Relaxed crystal structures

Mn10B4AsP (I422), relaxed in r2SCAN:
{"group": "I422", "cell": {"a": 5.585, "c": 10.52}, "sites": [["Mn", "4e", 0, 0, 0.248], ["Mn", "16k", 0.176, 0.6642, 0.1139], ["As", "2a", 0, 0, 0], ["P", "2b", 0, 0, 0.5], ["B", "8j", 0.3818, 0.8818, 0.25]]}
